Relaxed structures: P4/nmm HfSiS(001) on Fm-3m LiCl(100)

5 cells of HfSiS(001) on 5 of LiCl(100), with [1-20] along [01-3]; the film is strained by +2.2% and +2.2% in the plane and −1.3% along its normal. The learned potential PET-MAD placed the film on the substrate, for up to three pairs of terminations. DFT then relaxed up to 6 Å on each side of the interface, with the rest of the substrate held and the rest of the film rigid, and the same atoms of each slab alone.

The interface (40 Cl, 20 Hf, 40 Li, 20 S and 20 Si atoms), relaxed in r2SCAN+rVV10:
140
Lattice="3.5939 7.1879 0 -7.1879 3.5939 0 0 0 50.4" pbc="T T F"
Cl -3.591 3.591 7.681
Cl 0.003 3.591 7.681
Cl -3.591 7.185 7.681
Cl 0.003 7.185 7.681
Cl -3.591 10.779 7.681
Li -1.794 1.8 7.857
Li -5.388 5.394 7.857
Li -1.794 5.394 7.857
Li 1.8 5.394 7.857
Li -1.794 8.988 7.857
Li -7.179 3.6 10.222
Li -3.585 3.6 10.222
Li 0.009 3.6 10.222
Li -3.585 7.194 10.222
Li 0.009 7.194 10.222
Cl -1.797 1.795 10.288
Cl -5.391 5.388 10.288
Cl -1.797 5.388 10.288
Cl 1.797 5.388 10.288
Cl -1.797 8.982 10.288
Cl 0 0 12.806
Li -1.797 1.797 12.806
Cl -3.594 3.594 12.806
Cl 0 3.594 12.806
Li -5.391 5.391 12.806
Li -1.797 5.391 12.806
Li 1.797 5.391 12.806
Cl -3.594 7.188 12.806
Cl 0 7.188 12.806
Li -1.797 8.985 12.806
Li 0 0 15.348
Cl -1.797 1.797 15.348
Li -3.594 3.594 15.348
Li 0 3.594 15.348
Cl -5.391 5.391 15.348
Cl -1.797 5.391 15.348
Cl 1.797 5.391 15.348
Li -3.594 7.188 15.348
Li 0 7.188 15.348
Cl -1.797 8.985 15.348
Cl 0 0 17.889
Li -1.797 1.797 17.889
Cl -3.594 3.594 17.889
Cl 0 3.594 17.889
Li -5.391 5.391 17.889
Li -1.797 5.391 17.889
Li 1.797 5.391 17.889
Cl -3.594 7.188 17.889
Cl 0 7.188 17.889
Li -1.797 8.985 17.889
Li 0 0 20.43
Cl -1.797 1.797 20.43
Li -3.594 3.594 20.43
Li 0 3.594 20.43
Cl -5.391 5.391 20.43
Cl -1.797 5.391 20.43
Cl 1.797 5.391 20.43
Li -3.594 7.188 20.43
Li 0 7.188 20.43
Cl -1.797 8.985 20.43
Cl -0.005 0.003 22.944
Li -1.793 1.784 23
Cl -3.577 3.606 22.955
Cl -0.013 3.61 22.958
Li -5.406 5.384 22.996
Li -1.8 5.396 22.977
Li 1.814 5.397 23
Cl -3.585 7.176 22.955
Cl -0.012 7.177 22.957
Li -1.804 9.004 22.995
Li -3.578 3.588 25.386
Li 0.004 3.615 25.377
Li -3.606 7.171 25.384
Li -0.022 7.197 25.378
Li -0.005 0.006 25.453
Cl -1.807 1.771 25.513
Cl -5.423 5.393 25.492
Cl 1.829 5.38 25.512
Cl -1.791 9.021 25.485
Cl -1.802 5.403 25.661
S -0.106 0.137 28.738
S -2.287 3.024 28.784
S 0.595 5.159 28.789
S -4.413 5.91 28.789
S -1.536 8.033 28.796
Hf 0.247 2.66 29.747
Hf -4.781 3.376 29.748
Hf -1.909 5.531 29.744
Hf 0.963 7.686 29.747
Hf -4.064 8.404 29.747
Si -1.19 1.577 31.85
Si -3.706 1.937 31.854
Si 1.685 3.735 31.854
Si -0.832 4.093 31.854
Si -3.347 4.454 31.854
Si -5.863 4.812 31.851
Si 2.045 6.251 31.851
Si -0.471 6.608 31.855
Si -2.986 6.969 31.855
Si -2.628 9.485 31.851
Hf -0.112 0.141 33.99
Hf -2.268 3.016 33.99
Hf 0.607 5.172 33.99
Hf -4.425 5.891 33.99
Hf -1.549 8.047 33.99
S 0.247 2.656 34.852
S -4.784 3.375 34.852
S -1.909 5.531 34.852
S 0.966 7.688 34.852
S -4.065 8.406 34.852
S -0.111 0.14 36.76
S -2.267 3.015 36.76
S 0.608 5.171 36.76
S -4.424 5.89 36.76
S -1.549 8.046 36.76
Hf 0.249 2.655 37.622
Hf -4.783 3.373 37.622
Hf -1.908 5.53 37.622
Hf 0.967 7.686 37.622
Hf -4.064 8.405 37.622
Si -1.19 1.579 39.734
Si -3.706 1.937 39.735
Si 1.685 3.735 39.734
Si -0.831 4.093 39.735
Si -3.347 4.454 39.734
Si -5.862 4.812 39.735
Si 2.044 6.249 39.735
Si -0.472 6.61 39.734
Si -2.987 6.968 39.735
Si -2.628 9.485 39.734
Hf -0.111 0.141 41.84
Hf -2.268 3.016 41.84
Hf 0.607 5.172 41.84
Hf -4.424 5.891 41.84
Hf -1.549 8.047 41.84
S 0.247 2.656 42.785
S -4.785 3.375 42.785
S -1.91 5.531 42.785
S 0.965 7.687 42.785
S -4.066 8.406 42.785

The strained slab of P4/nmm HfSiS(001) alone (20 Hf, 20 S and 20 Si atoms), relaxed in r2SCAN+rVV10:
60
Lattice="3.5939 7.1879 0 -7.1879 3.5939 0 0 0 28" pbc="T T F"
S -0.113 0.141 6.968
S -2.269 3.016 6.968
S 0.606 5.172 6.968
S -4.426 5.891 6.968
S -1.55 8.047 6.968
Hf 0.247 2.656 7.944
Hf -4.785 3.375 7.944
Hf -1.91 5.532 7.944
Hf 0.966 7.688 7.944
Hf -4.066 8.407 7.944
Si -1.191 1.578 10.049
Si -3.707 1.938 10.049
Si 1.685 3.734 10.049
Si -0.831 4.094 10.049
Si -3.347 4.453 10.049
Si -5.863 4.813 10.049
Si 2.044 6.25 10.049
Si -0.472 6.61 10.049
Si -2.988 6.969 10.049
Si -2.628 9.485 10.049
Hf -0.112 0.14 12.184
Hf -2.269 3.015 12.184
Hf 0.607 5.172 12.184
Hf -4.425 5.89 12.184
Hf -1.55 8.047 12.184
S 0.247 2.656 13.046
S -4.784 3.374 13.046
S -1.909 5.531 13.046
S 0.966 7.687 13.046
S -4.066 8.406 13.046
S -0.111 0.139 14.954
S -2.268 3.014 14.954
S 0.607 5.17 14.954
S -4.424 5.889 14.954
S -1.549 8.046 14.954
Hf 0.248 2.654 15.816
Hf -4.783 3.373 15.816
Hf -1.908 5.529 15.816
Hf 0.967 7.686 15.816
Hf -4.064 8.404 15.816
Si -1.191 1.578 17.928
Si -3.706 1.936 17.929
Si 1.684 3.735 17.928
Si -0.831 4.093 17.929
Si -3.347 4.453 17.928
Si -5.863 4.811 17.929
Si 2.044 6.249 17.929
Si -0.472 6.61 17.928
Si -2.987 6.968 17.929
Si -2.628 9.485 17.928
Hf -0.112 0.14 20.034
Hf -2.268 3.015 20.034
Hf 0.607 5.172 20.034
Hf -4.424 5.89 20.034
Hf -1.549 8.047 20.034
S 0.246 2.655 20.979
S -4.785 3.374 20.979
S -1.91 5.53 20.979
S 0.965 7.687 20.979
S -4.066 8.406 20.979
